Relaxed structures from a DFT study of Mo on Al's site in GaAl7N8 (Cm)

They can include metastable forms and reference structures, such as a clean host or a free molecule. Learned potentials proposed many of the starting structures, and made any amorphous part.

A periodic cell (Al27Ga4MoN32, charge -1), relaxed in r2SCAN:
64
Lattice="-5.0094 -6.2314 -5.3961 5.0094 -6.2314 5.3961 -5.0098 -6.2314 5.3975" pbc="T T T"
Al -5.009 -7.794 -2.694
Al -2.471 -9.351 -1.801
N -4.361 -9.347 -1.85
N -4.431 -6.242 -1.787
Al -2.54 -6.254 -1.75
N -6.953 -9.127 -0.129
Ga -9.975 -12.431 0.012
N -1.877 -9.353 -0.007
Ga -5.033 -9.328 -0.017
N -1.959 -6.252 0.04
Al -5.006 -6.233 0.014
Ga -0.013 -6.228 -0.006
N -1.902 -3.097 0.043
Al -0.001 -3.114 0.003
Mo -7.019 -10.917 0.92
N -4.393 -10.943 0.932
Al -2.496 -10.9 0.902
N 0.669 -10.863 0.918
N -4.38 -7.756 0.928
Al -2.493 -7.82 0.907
N 0.603 -7.802 0.928
Al -2.498 -4.672 0.91
N 0.6 -4.641 0.927
N 0.6 -1.596 0.925
N -6.913 -14.006 2.701
Al -5.01 -13.995 2.692
N -1.889 -14.001 2.678
Al -5.003 -10.902 2.737
N -1.874 -10.901 2.696
Al 0.049 -10.9 2.677
Al -5.011 -7.806 2.696
N -1.891 -7.818 2.68
Al -0.002 -7.785 2.703
N -1.904 -4.67 2.713
Al 0.001 -4.671 2.718
N -6.857 -10.911 2.987
Al -2.542 -15.543 3.543
N -4.4 -6.237 3.539
N -4.434 -15.57 3.569
N -4.354 -12.468 3.57
Al -2.465 -12.457 3.599
Al -2.493 -9.353 3.596
N -4.389 -9.336 3.61
N 0.613 -9.333 3.573
Al -2.515 -6.269 3.553
N 0.619 -6.23 3.584
Al 2.514 -6.226 3.592
Al 2.497 -9.326 3.653
N -1.857 -6.466 5.267
Al -4.952 -15.588 5.402
N -1.898 -12.428 5.408
N -1.956 -9.383 5.402
Ga -0.01 -9.344 5.407
Al 0.002 -6.25 5.38
N 3.073 -6.223 5.385
Al -2.529 -13.963 6.303
Al -2.516 -10.909 6.311
N 0.622 -10.935 6.318
Al -2.531 -7.835 6.3
N 0.633 -7.761 6.32
Al 2.519 -7.766 6.301
N -1.904 -14.026 8.1
N -1.893 -10.909 8.092
Al 0.001 -10.907 8.092

A periodic cell (Al27Ga4MoN32, charge -1, atomic moments summing to 3.2 μB), relaxed in r2SCAN:
64
Lattice="-5.0094 -6.2314 -5.3961 5.0094 -6.2314 5.3961 -5.0098 -6.2314 5.3975" pbc="T T T"
Al -5.018 -7.772 -2.691
N -4.376 -9.336 -1.852
Al -2.488 -9.341 -1.805
N -4.443 -6.219 -1.776
Al -2.527 -6.217 -1.821
N -6.911 -9.151 -0.089
Ga -0.028 -12.459 0
N -1.998 -12.447 -0.003
Ga -5.019 -9.306 -0.017
N -1.936 -9.342 -0.004
Al -0.019 -9.329 -0.002
N -1.972 -6.236 0.009
Ga -0.026 -6.222 0.004
N -1.905 -3.075 0.049
Al -0.004 -3.099 0.011
Mo -7.474 -11.045 0.944
N -4.468 -10.935 0.932
Al -2.528 -10.889 0.919
N 0.438 -10.859 0.934
Al -2.512 -7.79 0.895
N 0.605 -7.808 0.918
N -4.394 -7.74 0.935
Al -2.501 -4.657 0.894
N 0.6 -4.631 0.921
N 0.596 -1.579 0.927
N -6.891 -14.025 2.725
Al -5.003 -14.005 2.71
N -1.899 -13.993 2.697
N -1.936 -10.888 2.723
Al -0.03 -10.89 2.728
Al -5.009 -7.779 2.707
N -1.898 -7.806 2.659
Al -0.008 -7.785 2.693
N -1.896 -4.655 2.685
Al -0.003 -4.66 2.699
Al -4.981 -10.884 2.767
N -6.823 -10.848 2.987
Al -2.494 -6.233 3.548
N -4.423 -15.566 3.599
Al -2.516 -15.564 3.592
N -4.37 -12.464 3.579
Al -2.483 -12.457 3.625
N -4.395 -9.309 3.62
Al -2.504 -9.318 3.616
N 0.607 -9.329 3.579
Al 2.508 -9.297 3.647
N -4.396 -6.222 3.558
N 0.618 -6.221 3.562
Al 2.505 -6.213 3.584
N -1.79 -6.471 5.214
N -1.905 -12.42 5.425
Al -0.004 -12.447 5.419
N -1.968 -9.352 5.422
Ga -0.025 -9.336 5.417
Al 0.049 -6.271 5.36
Al -2.51 -13.985 6.312
Al -2.517 -10.89 6.314
N 0.616 -10.922 6.329
Al -2.513 -7.759 6.324
N 0.628 -7.763 6.336
Al 2.507 -7.769 6.323
N -1.896 -13.995 8.111
N -1.893 -10.896 8.101
Al 0.004 -10.892 8.106

A periodic cell (Al27Ga4MoN32, charge -3), relaxed in r2SCAN:
64
Lattice="-5.0094 -6.2314 -5.3961 5.0094 -6.2314 5.3961 -5.0098 -6.2314 5.3975" pbc="T T T"
Al -5.024 -7.828 -2.671
Al -2.546 -6.173 -1.94
N -4.372 -9.384 -1.847
Al -2.498 -9.327 -1.822
Al -2.474 -3.159 -1.828
Al -7.518 -9.403 -1.736
N -4.468 -6.287 -1.721
N -1.946 -9.255 -0.054
Al -4.922 -12.447 0.011
Ga -4.974 -9.42 0.022
N -6.864 -9.299 -0.02
Al -0.048 -9.257 -0.046
N -1.991 -6.224 -0.035
Ga -0.044 -6.231 -0.022
Al -0.014 -3.179 -0.008
N -1.91 -3.136 0.005
Al -5.021 -6.267 0.056
Mo -8.171 -10.971 0.91
N -4.214 -10.955 0.929
Al -2.214 -10.896 0.929
N -4.389 -7.791 0.929
Al -2.52 -7.769 0.897
N 0.611 -7.79 0.921
Al -2.514 -4.681 0.889
N 0.612 -4.681 0.917
N -0.071 -10.785 0.979
N 0.578 -1.737 0.957
N -6.89 -14.018 2.702
Al -5.004 -14.004 2.683
N -1.903 -14.047 2.725
Al -4.93 -10.918 2.673
Al -5.014 -7.843 2.677
N -1.891 -7.794 2.687
Al 0.003 -7.792 2.711
N -1.891 -4.679 2.675
Al 0.006 -4.694 2.699
N -6.754 -10.884 2.796
N -1.931 -10.907 2.849
Al -0.018 -10.914 2.831
N -4.393 -6.289 3.445
N -4.429 -15.565 3.565
N -4.358 -12.491 3.574
Al -2.48 -12.495 3.649
N -4.386 -9.348 3.614
Al -2.501 -9.32 3.645
N 0.619 -9.322 3.628
Al 2.532 -6.251 3.596
N 0.647 -6.235 3.576
Al -2.487 -6.201 3.654
N -1.726 -6.343 5.314
Ga -0.03 -9.307 5.445
Ga -4.902 -6.34 5.355
N 3.104 -6.301 5.369
N -1.91 -12.472 5.456
N -1.973 -9.323 5.455
Al -2.493 -14.079 6.31
Al -2.506 -10.903 6.318
N 0.602 -10.934 6.322
N 0.674 -7.756 6.34
Al 2.55 -7.811 6.314
Al -2.539 -7.646 6.326
N -1.898 -14.037 8.102
N -1.889 -10.91 8.11
Al 0.007 -10.919 8.104

A periodic cell (Al27Ga4MoN32, charge -3, atomic moments summing to 1.5 μB), relaxed in r2SCAN:
64
Lattice="-5.0094 -6.2314 -5.3961 5.0094 -6.2314 5.3961 -5.0098 -6.2314 5.3975" pbc="T T T"
Al -5.029 -7.825 -2.674
N -4.366 -9.382 -1.855
Al -2.548 -6.193 -1.921
Al -2.49 -9.331 -1.828
Al -2.474 -3.14 -1.796
Al -7.53 -9.401 -1.75
N -4.473 -6.278 -1.727
N -1.939 -9.269 -0.056
Al -4.89 -12.445 -0.003
Ga -4.955 -9.414 0.012
N -6.845 -9.295 -0.042
N -1.99 -6.232 -0.026
Ga -0.042 -6.25 -0.016
Al -0.016 -3.172 -0.001
N -1.911 -3.132 0.021
Al -5.021 -6.265 0.053
Mo -8.049 -11.025 0.884
N -4.23 -10.95 0.938
Al -2.221 -10.898 0.935
N -4.39 -7.785 0.932
Al -2.516 -7.781 0.891
N 0.618 -7.818 0.912
Al -2.518 -4.683 0.888
N 0.607 -4.686 0.911
N -0.072 -10.787 1.047
N 0.561 -1.722 0.956
N -6.888 -14.021 2.701
Al -5.011 -14.007 2.681
N -1.911 -14.041 2.727
Al -4.947 -10.917 2.685
Al -5.015 -7.834 2.685
N -1.886 -7.804 2.681
Al 0.012 -7.808 2.7
N -1.89 -4.678 2.667
Al 0.008 -4.694 2.693
N -6.78 -10.878 2.845
Al -0.074 -10.924 2.846
N -1.97 -10.904 2.863
N -4.391 -6.28 3.457
N -4.438 -15.571 3.552
N -4.377 -12.494 3.575
N -4.405 -9.343 3.617
N 0.623 -9.344 3.614
Al -2.483 -6.213 3.618
N 0.656 -6.244 3.559
Al 2.542 -6.248 3.591
Al -2.503 -12.496 3.651
Al -2.521 -9.315 3.651
N -1.698 -6.316 5.277
Al -5.029 -15.55 5.36
Ga -0.033 -9.308 5.437
Ga -4.877 -6.287 5.393
N 3.109 -6.292 5.367
N -1.91 -12.466 5.452
N -1.975 -9.3 5.453
Al -2.489 -14.075 6.303
Al -2.511 -10.89 6.313
N 0.597 -10.934 6.316
N 0.67 -7.759 6.333
Al 2.552 -7.801 6.314
Al -2.561 -7.595 6.333
N -1.896 -14.04 8.098
N -1.888 -10.911 8.101
Al 0.005 -10.922 8.097

A periodic cell (Al27Ga4MoN32, charge -2, atomic moments summing to 3.8 μB), relaxed in r2SCAN:
64
Lattice="-5.0094 -6.2314 -5.3961 5.0094 -6.2314 5.3961 -5.0098 -6.2314 5.3975" pbc="T T T"
Al -5.017 -7.799 -2.69
N -4.373 -9.36 -1.863
Al -7.522 -9.372 -1.784
Al -2.496 -9.348 -1.814
N -4.447 -6.245 -1.765
Al -2.522 -6.225 -1.835
Al -2.489 -3.138 -1.808
N -6.856 -9.192 -0.092
Ga -4.978 -9.364 0.001
N -1.963 -9.304 -0.027
Al -0.059 -9.312 -0.015
Al -5.019 -6.247 0.032
N -1.977 -6.243 0.007
Ga -0.029 -6.236 -0.007
N -1.908 -3.116 0.021
Al -0.009 -3.132 -0.001
Ga -0.008 -0.025 -0.007
Mo -7.752 -11.001 0.91
N -4.33 -10.945 0.93
Al -2.389 -10.904 0.921
N 0.113 -10.846 0.941
N -4.392 -7.759 0.942
Al -2.52 -7.787 0.909
N 0.601 -7.817 0.918
Al -2.506 -4.676 0.895
N 0.605 -4.655 0.916
N 0.593 -1.621 0.925
N -6.892 -14.036 2.714
Al -5.003 -14.021 2.704
N -1.896 -14.026 2.698
Al -4.944 -10.917 2.72
Al -5.009 -7.808 2.705
N -1.898 -7.809 2.682
Al -0.005 -7.803 2.703
N -1.889 -4.679 2.679
Al 0.003 -4.683 2.696
N -1.954 -10.907 2.785
Al -0.053 -10.907 2.755
N -6.761 -10.911 2.935
N -4.392 -6.253 3.543
N -4.428 -15.58 3.596
N -4.361 -12.497 3.58
Al -2.484 -12.491 3.636
N -4.393 -9.332 3.616
Al -2.51 -9.33 3.632
N 0.609 -9.35 3.592
Al -2.481 -6.227 3.615
N 0.628 -6.238 3.561
Al 2.51 -6.245 3.584
N -1.72 -6.454 5.27
N -1.908 -12.459 5.439
N -1.968 -9.362 5.437
Ga -0.023 -9.34 5.424
Al 0.09 -6.253 5.392
N 3.021 -6.272 5.376
Al -2.507 -14.052 6.315
Al -2.512 -10.916 6.316
N 0.609 -10.942 6.331
N 0.647 -7.784 6.344
Al 2.519 -7.806 6.313
Al -2.508 -7.748 6.318
N -1.891 -14.026 8.109
N -1.889 -10.915 8.106
Al 0.008 -10.916 8.112

A periodic cell (Al27Ga4MoN32, atomic moments summing to 0.9 μB), relaxed in r2SCAN:
64
Lattice="-5.0094 -6.2314 -5.3961 5.0094 -6.2314 5.3961 -5.0098 -6.2314 5.3975" pbc="T T T"
Al -5.003 -7.789 -2.7
N -4.356 -9.347 -1.859
Al -2.464 -9.355 -1.809
N -4.426 -6.239 -1.789
Al -2.534 -6.27 -1.747
N -6.92 -9.164 -0.117
Ga -9.994 -12.442 0.005
N -1.904 -9.359 0.001
Ga -4.966 -9.292 -0.036
Al -4.999 -6.221 0.013
N -1.949 -6.248 0.033
Ga -0.003 -6.23 -0.002
N -1.894 -3.107 0.033
Al 0.007 -3.112 0.007
N -4.479 -10.938 0.924
Al -2.525 -10.906 0.903
N 0.638 -10.864 0.924
Mo -7.169 -10.84 0.909
Al -2.486 -7.807 0.915
N 0.612 -7.813 0.922
N -4.376 -7.746 0.931
Al -2.491 -4.674 0.913
N 0.612 -4.642 0.922
N 0.607 -1.59 0.923
N -6.905 -14.013 2.703
Al -5.003 -14.008 2.7
N -1.885 -14.006 2.682
N -1.896 -10.902 2.689
Al 0.025 -10.899 2.694
Al -5.004 -7.797 2.704
N -1.884 -7.814 2.69
Al 0.007 -7.794 2.701
N -1.895 -4.673 2.718
Al 0.009 -4.674 2.703
Al -4.98 -10.902 2.763
N -6.86 -10.932 2.92
Al -2.535 -15.55 3.526
N -4.426 -15.575 3.586
N -4.354 -12.473 3.57
Al -2.463 -12.461 3.599
Al -2.492 -9.351 3.599
N -4.393 -9.335 3.609
N 0.622 -9.342 3.572
Al 2.504 -9.333 3.647
Al -2.504 -6.264 3.566
N -4.391 -6.235 3.55
N 0.617 -6.232 3.58
Al 2.516 -6.231 3.588
N -1.859 -6.404 5.314
Al -4.986 -15.585 5.404
N -1.891 -12.436 5.405
N -1.949 -9.373 5.4
Ga -0.003 -9.35 5.408
Al 0.02 -6.277 5.367
N 3.054 -6.224 5.389
Al -2.522 -13.956 6.309
Al -2.506 -10.906 6.308
N 0.629 -10.933 6.323
Al -2.522 -7.831 6.304
N 0.636 -7.766 6.325
Al 2.523 -7.778 6.3
N -1.897 -14.034 8.096
N -1.887 -10.914 8.093
Al 0.007 -10.91 8.095

A periodic cell (Al27Ga4MoN32, atomic moments summing to 2.5 μB), relaxed in r2SCAN:
64
Lattice="-5.0094 -6.2314 -5.3961 5.0094 -6.2314 5.3961 -5.0098 -6.2314 5.3975" pbc="T T T"
Al -4.998 -7.784 -2.701
N -4.361 -9.346 -1.859
Al -2.471 -9.355 -1.81
Al -2.517 -6.265 -1.763
N -4.419 -6.233 -1.788
Al -2.485 -3.096 -1.74
N -6.926 -9.179 -0.126
N -1.915 -9.353 -0.004
Ga -4.986 -9.305 -0.035
N -1.949 -6.254 0.034
Al -4.991 -6.224 0.014
Ga -0.003 -6.231 0.003
N -1.881 -3.103 0.037
Mo -7.389 -10.908 0.937
N -4.466 -10.934 0.927
Al -2.52 -10.899 0.906
N 0.539 -10.852 0.926
N -4.384 -7.753 0.93
Al -2.495 -7.806 0.914
N 0.621 -7.817 0.919
Al -2.485 -4.675 0.906
N 0.621 -4.642 0.92
N 0.625 -1.579 0.919
N -6.89 -14.023 2.71
Al -4.994 -14.014 2.7
N -1.878 -14 2.673
N -1.909 -10.898 2.701
Al -0.006 -10.904 2.72
Al -4.996 -7.793 2.705
N -1.883 -7.813 2.687
Al 0.011 -7.799 2.696
N -1.885 -4.669 2.699
Al 0.013 -4.673 2.697
Al -4.962 -10.912 2.765
N -6.837 -10.927 2.938
Al -2.518 -15.556 3.536
N -4.418 -15.576 3.586
N -4.353 -12.481 3.574
Al -2.465 -12.467 3.603
N -4.393 -9.334 3.611
Al -2.495 -9.342 3.605
N 0.633 -9.348 3.569
N -4.379 -6.232 3.558
Al -2.481 -6.245 3.563
N 0.621 -6.235 3.573
Al 2.515 -6.232 3.577
N -1.816 -6.391 5.302
Al -5.013 -15.559 5.384
N -1.883 -12.433 5.404
N -1.945 -9.363 5.404
Ga 0.001 -9.35 5.408
Al -4.989 -9.341 5.408
Al 0.058 -6.274 5.369
N 3.041 -6.222 5.384
Ga 5.005 -6.229 5.392
Al -2.504 -13.965 6.294
Al -2.497 -10.903 6.305
N 0.633 -10.934 6.323
Al -2.494 -7.803 6.314
N 0.641 -7.77 6.325
Al 2.525 -7.781 6.302
N -1.89 -14.031 8.093
N -1.883 -10.914 8.094
Al 0.013 -10.907 8.097

A periodic cell (Al27Ga4MoN32, charge +2, atomic moments summing to 0.9 μB), relaxed in r2SCAN:
64
Lattice="-5.0094 -6.2314 -5.3961 5.0094 -6.2314 5.3961 -5.0098 -6.2314 5.3975" pbc="T T T"
Al -5.017 -7.787 -2.696
Al -2.484 -9.36 -1.808
N -4.388 -9.344 -1.844
Al -2.542 -6.293 -1.752
N -4.426 -6.231 -1.798
N -1.969 -12.456 -0.001
N -1.913 -9.353 0.006
N -6.983 -9.289 -0.042
Ga -4.927 -9.315 -0.02
Al -0.023 -9.3 -0.024
N -1.956 -6.236 0.015
Ga -0.007 -6.221 0.004
N -1.897 -3.117 0.016
Al 0.006 -3.121 0.009
Mo -7.425 -10.875 0.902
N -4.452 -10.932 0.923
Al -2.516 -10.902 0.908
N 0.637 -10.868 0.919
N -4.399 -7.754 0.924
Al -2.497 -7.793 0.916
N 0.61 -7.819 0.923
Al -2.506 -4.673 0.905
N 0.612 -4.642 0.925
N 0.606 -1.582 0.923
N -6.913 -14.019 2.704
Al -5.012 -14.013 2.699
N -1.899 -14.014 2.697
Al -4.937 -10.905 2.741
N -1.906 -10.9 2.695
Al -5.007 -7.791 2.704
N -1.895 -7.802 2.703
Al 0.001 -7.793 2.703
N -1.901 -4.672 2.709
Al 0.003 -4.674 2.697
N -6.892 -10.935 2.76
Al -0.019 -10.895 2.75
Al -2.542 -15.565 3.508
Al -2.502 -6.246 3.541
N -4.427 -15.578 3.594
N -4.384 -12.468 3.567
Al -2.488 -12.464 3.599
N -4.416 -9.341 3.604
Al -2.51 -9.344 3.6
N 0.629 -9.347 3.564
Al 2.505 -9.301 3.647
N -4.384 -6.232 3.559
N 0.597 -6.233 3.588
Al 2.499 -6.222 3.585
N -1.9 -12.452 5.396
Al 0.002 -12.452 5.407
N -1.953 -9.354 5.393
Ga -0.005 -9.353 5.407
Ga -5.04 -6.272 5.364
N -1.873 -6.282 5.391
Al 0.078 -6.262 5.38
Al -2.526 -13.939 6.33
Al -2.508 -10.906 6.302
N 0.615 -10.935 6.323
Al -2.525 -7.848 6.325
N 0.619 -7.766 6.322
Al 2.51 -7.792 6.305
N -1.898 -14.024 8.099
N -1.901 -10.911 8.095
Al -0.007 -10.908 8.092

A periodic cell (Al27Ga4MoN32, charge +3), relaxed in r2SCAN:
64
Lattice="-5.0094 -6.2314 -5.3961 5.0094 -6.2314 5.3961 -5.0098 -6.2314 5.3975" pbc="T T T"
Al -5.032 -7.873 -2.728
Al -7.523 -9.362 -1.809
Al -2.486 -9.351 -1.813
N -4.379 -9.349 -1.827
Al -2.41 -6.251 -1.794
N -4.413 -6.23 -1.806
Al -2.388 -3.096 -1.789
N -6.974 -9.345 -0.004
Ga -5.016 -9.342 -0.004
N -1.897 -9.344 0.002
N -1.96 -6.233 0.001
Ga -0.004 -6.215 0.006
N -1.904 -3.113 0.006
Al 0.006 -3.134 0.009
Al -2.541 -10.897 0.813
Al -7.411 -10.909 0.884
N -4.403 -10.935 0.926
N 0.61 -10.875 0.925
N -4.396 -7.767 0.921
Al -2.51 -7.79 0.902
N 0.614 -7.819 0.922
Al -2.494 -4.67 0.912
N 0.61 -4.645 0.927
N 0.615 -1.589 0.92
N -6.904 -14.019 2.7
Al -5.002 -14.019 2.695
N -1.897 -14.023 2.699
N -6.932 -10.907 2.702
Al -5.003 -10.906 2.701
N -1.838 -10.897 2.697
Mo 0.042 -10.899 2.699
Al -5.006 -7.786 2.694
N -1.898 -7.793 2.699
Al -0.023 -7.708 2.666
N -1.894 -4.669 2.698
Al 0 -4.67 2.705
N -4.415 -15.578 3.587
N -4.387 -12.458 3.558
Al -2.523 -12.539 3.641
N -4.423 -9.35 3.595
Al -2.551 -9.269 3.634
N 0.622 -9.348 3.555
N -4.38 -6.228 3.554
Al -2.485 -6.215 3.591
N 0.595 -6.23 3.603
Al 2.494 -6.224 3.579
Al -5.027 -15.504 5.343
Ga -5.047 -6.323 5.33
N -1.9 -12.462 5.4
N -1.96 -9.348 5.395
N -1.906 -6.235 5.396
Al 0.004 -6.236 5.393
N 3.054 -6.231 5.395
Al -0.019 -12.472 5.485
Ga -0.039 -9.342 5.501
Al -2.503 -14.024 6.306
Al -2.517 -10.91 6.313
N 0.616 -10.935 6.315
Al -2.502 -7.779 6.308
N 0.614 -7.755 6.311
Al 2.501 -7.796 6.299
N -1.9 -14.013 8.097
N -1.897 -10.909 8.095
Al -0.004 -10.905 8.104

A periodic cell (Al27Ga4MoN32, charge +1, atomic moments summing to 1.8 μB), relaxed in r2SCAN:
64
Lattice="-5.0094 -6.2314 -5.3961 5.0094 -6.2314 5.3961 -5.0098 -6.2314 5.3975" pbc="T T T"
Al -5.024 -7.849 -2.702
N -4.378 -9.366 -1.835
Al -2.486 -9.356 -1.81
Al -2.467 -6.276 -1.778
Al -2.436 -3.074 -1.775
N -4.385 -6.345 -1.735
N -6.958 -9.337 -0.01
Ga -5.008 -9.346 -0.006
N -1.906 -9.347 -0.003
N -1.947 -6.235 0.013
Ga 0.001 -6.225 0.008
N -1.89 -3.112 0.017
Al -5.021 -6.257 0.057
N 0.645 -10.873 0.792
Al -7.463 -10.909 0.858
N -4.416 -10.935 0.929
Al -2.522 -10.899 0.884
N -4.391 -7.776 0.933
Al -2.503 -7.797 0.908
N 0.61 -7.827 0.923
Al -2.5 -4.67 0.906
N 0.616 -4.644 0.926
N 0.611 -1.581 0.924
N -6.898 -14.028 2.696
Al -5.002 -14.014 2.696
N -1.901 -14.023 2.701
N -6.988 -10.909 2.704
Al -5.031 -10.909 2.704
N -1.936 -10.901 2.699
Mo 0.131 -10.897 2.702
Al -5.002 -7.791 2.699
N -1.901 -7.795 2.703
Al -0.016 -7.73 2.691
N -1.901 -4.669 2.699
Al -0.003 -4.671 2.699
N -4.38 -6.235 3.542
N -4.413 -15.573 3.573
Al -2.513 -15.58 3.586
N -4.401 -12.458 3.563
Al -2.505 -12.479 3.607
N -4.439 -9.353 3.6
Al -2.533 -9.33 3.602
N 0.661 -9.231 3.624
Al -2.488 -6.229 3.59
N 0.596 -6.212 3.596
Al 2.496 -6.222 3.583
Al -5.022 -15.54 5.348
Ga -5.038 -6.271 5.346
N -1.907 -12.466 5.402
Al -4.997 -9.353 5.41
N -1.967 -9.345 5.396
N -1.893 -6.241 5.39
Al 0.012 -6.231 5.393
N 3.044 -6.23 5.39
Ga -0.029 -9.325 5.453
Al -2.505 -14.022 6.303
Al -2.506 -10.91 6.305
N 0.611 -10.935 6.306
Al -2.505 -7.781 6.303
Al 2.506 -7.789 6.304
N 0.618 -7.745 6.324
N -1.889 -14.005 8.093
N -1.891 -10.909 8.092
Al 0.004 -10.907 8.093

A periodic cell (Al27Ga4MoN32, charge -1), relaxed in r2SCAN:
64
Lattice="-5.0094 -6.2314 -5.3961 5.0094 -6.2314 5.3961 -5.0098 -6.2314 5.3975" pbc="T T T"
Al -5.042 -7.858 -2.683
N -4.389 -9.398 -1.842
Al -2.501 -9.35 -1.807
Al -2.548 -6.252 -1.791
Al -2.482 -3.097 -1.772
N -4.4 -6.487 -1.647
Ga -5.003 -9.36 0
N -6.949 -9.348 -0.005
N -1.924 -9.343 -0.007
N -1.943 -6.238 0.009
N -1.881 -3.125 0.026
Al -5.041 -6.283 0.061
Al -7.519 -10.921 0.884
N -4.384 -10.943 0.928
Al -2.471 -10.909 0.935
Al -2.515 -7.796 0.906
N 0.599 -7.836 0.927
Al -2.515 -4.681 0.893
N 0.61 -4.654 0.93
N 0.601 -1.589 0.932
N -4.396 -7.796 0.959
N -6.897 -14.024 2.704
Al -5.006 -14.002 2.703
N -1.918 -14.048 2.7
N -6.914 -10.9 2.706
Al -5.007 -10.913 2.707
N -1.868 -10.912 2.706
Mo 0.498 -10.927 2.712
Al -5.002 -7.814 2.715
N -1.913 -7.792 2.701
Al -0.029 -7.75 2.705
N -1.919 -4.679 2.701
Al -0.02 -4.684 2.696
N -4.387 -6.253 3.537
N -4.426 -15.568 3.562
Al -2.529 -15.588 3.599
N -4.369 -12.464 3.57
Al -2.447 -12.453 3.593
N -4.406 -9.36 3.614
Al -2.479 -9.378 3.586
Al -2.499 -6.24 3.603
N 0.587 -6.206 3.591
Al 2.485 -6.24 3.587
N 0.678 -9.13 3.692
Al -5.041 -15.558 5.349
Ga -5.01 -12.467 5.395
N -1.927 -12.479 5.428
Al -4.992 -9.359 5.409
N -1.985 -9.35 5.417
Ga -0.045 -9.329 5.437
Ga 4.967 -6.263 5.357
N -1.881 -6.248 5.395
Al 0.02 -6.235 5.399
N 3.027 -6.25 5.389
N -4.359 -17.108 6.051
Al -2.514 -14.046 6.317
Al -2.513 -10.919 6.313
N 0.597 -10.948 6.313
Al -2.515 -7.772 6.318
Al 2.494 -7.806 6.305
N 0.612 -7.748 6.339
N -1.882 -14.016 8.1
N -1.896 -10.915 8.104
Al 0 -10.915 8.1

A periodic cell (Al27Ga4MoN32, charge -1, atomic moments summing to 3.2 μB), relaxed in r2SCAN:
64
Lattice="-5.0094 -6.2314 -5.3961 5.0094 -6.2314 5.3961 -5.0098 -6.2314 5.3975" pbc="T T T"
Al -5.021 -7.783 -2.699
N -4.388 -9.363 -1.846
Al -2.501 -9.346 -1.804
Al -2.473 -3.087 -1.772
Al -2.457 -6.28 -1.749
N -4.297 -6.488 -1.6
N -6.901 -12.468 0.009
N -6.942 -9.32 -0.002
Ga -5.003 -9.317 -0.01
N -1.918 -9.337 0.003
Ga 0.009 -6.223 0.023
N -1.89 -3.115 0.035
Al 0.007 -3.116 0.025
Ga -0.021 -12.449 0.053
N -1.927 -6.231 0.051
Al -7.482 -10.891 0.877
N -4.441 -10.926 0.914
Al -2.547 -10.898 0.894
Al -2.512 -7.792 0.934
N 0.611 -7.809 0.931
Al -2.505 -4.668 0.928
N 0.619 -4.638 0.937
N 0.631 -1.604 0.922
N -4.395 -7.772 0.981
N -6.887 -14.033 2.703
Al -5.002 -14.014 2.692
N -1.92 -14.033 2.714
Mo -0.003 -11.082 2.733
N -6.954 -10.919 2.718
Al -5.015 -10.907 2.709
N -2.113 -10.891 2.701
Al -5.012 -7.783 2.735
N -1.904 -7.791 2.726
Al 0 -7.764 2.713
N -1.906 -4.669 2.721
Al -0.008 -4.664 2.709
N -4.42 -15.554 3.575
Al -2.523 -15.577 3.605
N -4.42 -12.468 3.578
Al -2.513 -12.469 3.61
N -4.455 -9.345 3.623
Al -2.546 -9.335 3.616
N 0.702 -9.173 3.639
N -4.392 -6.236 3.578
Al -2.504 -6.229 3.615
N 0.589 -6.198 3.594
Al 2.489 -6.228 3.592
Al -5.016 -15.534 5.366
N -1.92 -12.468 5.422
Ga -0.005 -9.363 5.386
N -1.962 -9.343 5.409
Al 0.007 -6.235 5.393
N 3.026 -6.228 5.393
Al -0.006 -12.467 5.458
N -4.318 -17.038 6.109
Al -2.507 -14.022 6.319
Al -2.501 -10.903 6.311
Al -2.495 -7.782 6.313
Al 2.492 -7.786 6.313
N 0.609 -7.745 6.328
N 0.619 -10.933 6.355
N -1.887 -14.003 8.104
N -1.895 -10.907 8.106
Al 0.006 -10.905 8.127

A periodic cell (Al27Ga4MoN32, charge -3), relaxed in r2SCAN:
64
Lattice="-5.0094 -6.2314 -5.3961 5.0094 -6.2314 5.3961 -5.0098 -6.2314 5.3975" pbc="T T T"
Al -5.031 -7.693 -2.736
N -4.421 -9.344 -1.904
Al -2.551 -9.316 -1.856
Al -2.543 -6.213 -1.788
Al -2.482 -3.134 -1.777
N -4.39 -6.335 -1.66
N -2.039 -9.246 -0.083
N -6.824 -9.278 -0.021
Ga -4.9 -9.301 -0.033
N -1.959 -6.208 0.03
Ga -0.015 -6.22 0
N -1.902 -3.146 0.041
Al -0.005 -3.141 0.012
Al -0.116 -9.31 0.067
Ga -0.167 -12.487 0.176
Al -7.177 -10.89 0.899
N -4.381 -10.929 0.889
Al -2.299 -10.907 0.905
Al -2.54 -7.762 0.923
N 0.628 -7.764 0.893
Al -2.535 -4.676 0.94
N 0.602 -4.652 0.922
N 0.648 -1.69 0.907
N -4.405 -7.732 0.997
Mo 0.133 -10.902 2.11
N -6.924 -13.991 2.687
Al -5.037 -14.018 2.722
N -1.937 -14.044 2.705
Al -4.883 -10.91 2.704
Al -0.038 -7.911 2.66
N -1.945 -7.78 2.72
N -1.945 -4.672 2.735
Al -0.04 -4.678 2.691
N -6.797 -10.912 2.751
N -2.099 -10.914 2.765
Al -5.022 -7.776 2.759
N 0.537 -6.253 3.517
Al 2.421 -6.266 3.538
N -4.47 -15.554 3.626
Al -2.545 -15.577 3.645
N -4.391 -12.491 3.582
Al -2.484 -12.473 3.609
Al -2.517 -9.356 3.601
N -4.429 -9.331 3.627
N 0.687 -9.277 3.673
N -4.439 -6.233 3.657
Al -2.527 -6.229 3.657
N 2.831 -6.337 5.314
N -1.911 -12.461 5.426
Al -0.008 -12.461 5.436
N -1.957 -9.354 5.408
Ga -0.013 -9.375 5.404
N -1.798 -6.269 5.394
Al 0.115 -6.265 5.364
N -3.923 -16.924 5.994
Al -2.495 -14.031 6.297
Al -2.517 -10.908 6.3
Al -2.498 -7.777 6.292
Al 2.447 -7.832 6.316
N 0.59 -10.945 6.389
N 0.578 -7.792 6.364
N -1.903 -14.039 8.088
N -1.929 -10.912 8.1
Al -0.024 -10.91 8.174
